Relaxed structures: Im-3m Li(110) on I4/mcm Ta2Si(211)

9 cells of Li(110) on 2 of Ta2Si(211), with [1-10] along [1-1-1]; the film is strained by +2.4% and +0.5% in the plane and −0.5% along its normal. The learned potential PET-MAD placed the film on the substrate, for up to three pairs of terminations. DFT then relaxed up to 6 Å on each side of the interface, with the rest of the substrate held and the rest of the film rigid, and the same atoms of each slab alone.

The interface (Li45Si20Ta40), relaxed in r2SCAN+rVV10:
105
Lattice="5.0281 0 0 -2.4722 15.7159 0 0 0 35.84" pbc="T T F"
Si 1.903 7.547 6.839
Si 0.667 15.405 6.839
Ta 0.665 3.212 7.356
Ta -0.571 11.07 7.356
Ta 3.107 5.207 7.627
Ta 1.871 13.065 7.627
Ta 0.558 0.17 7.662
Ta -0.678 8.028 7.662
Si 0.601 5.761 7.942
Si -0.635 13.619 7.942
Ta 3.114 2.093 7.979
Ta 1.878 9.951 7.979
Si 4.398 3.927 9.415
Si 3.162 11.785 9.415
Ta 1.913 7.488 9.548
Ta 0.677 15.346 9.548
Ta 0.609 1.686 9.926
Ta -0.627 9.544 9.926
Ta 1.862 4.417 9.997
Ta 0.626 12.275 9.997
Ta -0.657 6.376 10.302
Ta -1.893 14.234 10.302
Si 3.129 2.119 10.571
Si 1.893 9.977 10.571
Si 1.889 0.301 11.771
Si 0.653 8.159 11.771
Ta -0.584 3.931 11.986
Ta -1.821 11.789 11.986
Ta 4.41 0.733 12.405
Ta 1.91 5.941 12.358
Ta 3.174 8.591 12.405
Ta 0.674 13.799 12.358
Ta 1.847 2.725 12.763
Ta 0.617 10.587 12.773
Si -0.608 6.359 12.961
Si -1.849 14.216 12.973
Si 3.16 4.528 14.174
Si 1.932 12.39 14.194
Ta 1.902 0.28 14.419
Ta 0.685 8.139 14.412
Ta 4.41 2.254 14.778
Ta 0.65 4.982 14.821
Ta 3.2 10.121 14.784
Ta -0.576 12.835 14.834
Ta 3.157 7.001 15.174
Ta 1.903 14.865 15.209
Si 1.882 2.724 15.368
Si 0.676 10.578 15.38
Si 0.654 0.893 16.745
Si -0.563 8.739 16.724
Ta 3.164 4.555 16.757
Ta 1.919 12.41 16.797
Ta 0.73 6.439 17.144
Ta 3.157 1.443 17.193
Ta 1.942 9.23 17.181
Ta -0.562 14.299 17.151
Ta 0.556 3.401 17.451
Ta -0.648 11.243 17.471
Si 3.225 6.937 17.822
Si 1.905 14.828 17.882
Li -0.503 8.72 19.231
Li 0.508 1.048 19.252
Li 2.74 3.259 19.485
Li -0.537 5.426 19.515
Li 0.681 12.868 19.488
Li 2.219 10.674 19.591
Li -1.835 13.494 19.613
Li 1.843 7.321 19.826
Li 0.405 15.697 19.76
Li -0.244 10.681 21.507
Li -0.052 3.272 21.56
Li 2.232 5.227 21.982
Li -0.327 7.11 22.01
Li 2.502 15.598 21.956
Li 2.426 1.714 22.059
Li 2.252 8.93 22.101
Li -0.081 13.974 22.108
Li 2.357 12.293 22.161
Li 2.283 0.043 24.43
Li -0.227 1.79 24.43
Li 2.292 3.536 24.43
Li -0.218 5.282 24.43
Li 2.301 7.028 24.43
Li -0.208 8.774 24.43
Li 2.31 10.521 24.43
Li -0.199 12.267 24.43
Li 2.32 14.013 24.43
Li 4.794 0.046 26.839
Li 2.285 1.792 26.839
Li -0.224 3.538 26.839
Li 2.294 5.284 26.839
Li -0.215 7.03 26.839
Li 2.304 8.777 26.839
Li -0.206 10.523 26.839
Li 2.313 12.269 26.839
Li -0.197 14.015 26.839
Li 2.273 0.047 29.194
Li -0.237 1.793 29.194
Li 2.282 3.539 29.194
Li -0.227 5.286 29.194
Li 2.291 7.032 29.194
Li -0.218 8.778 29.194
Li 2.301 10.524 29.194
Li -0.209 12.271 29.194
Li 2.31 14.017 29.194

The strained slab of Im-3m Li(110) alone (Li45), relaxed in r2SCAN+rVV10:
45
Lattice="5.0281 0 0 -2.4722 15.7159 0 0 0 23.04" pbc="T T F"
Li 2.265 0.085 6.76
Li -0.244 1.831 6.76
Li 2.274 3.577 6.76
Li -0.235 5.324 6.76
Li 2.284 7.07 6.76
Li -0.226 8.816 6.76
Li 2.293 10.562 6.76
Li -0.216 12.308 6.76
Li 2.302 14.055 6.76
Li 4.787 0.083 9.113
Li 2.278 1.829 9.113
Li -0.232 3.575 9.113
Li 2.287 5.322 9.113
Li -0.222 7.068 9.113
Li 2.296 8.814 9.113
Li -0.213 10.56 9.113
Li 2.306 12.307 9.113
Li -0.204 14.053 9.113
Li 2.276 0.08 11.517
Li -0.233 1.827 11.517
Li 2.286 3.573 11.517
Li -0.224 5.319 11.517
Li 2.295 7.065 11.517
Li -0.215 8.811 11.517
Li 2.304 10.558 11.517
Li -0.205 12.304 11.517
Li 2.313 14.05 11.517
Li 4.788 0.083 13.925
Li 2.279 1.829 13.925
Li -0.231 3.575 13.925
Li 2.288 5.321 13.925
Li -0.221 7.067 13.925
Li 2.297 8.813 13.925
Li -0.212 10.56 13.925
Li 2.307 12.306 13.925
Li -0.203 14.052 13.925
Li 2.266 0.084 16.28
Li -0.243 1.83 16.28
Li 2.276 3.576 16.28
Li -0.234 5.323 16.28
Li 2.285 7.069 16.28
Li -0.224 8.815 16.28
Li 2.294 10.561 16.28
Li -0.215 12.307 16.28
Li 2.304 14.054 16.28
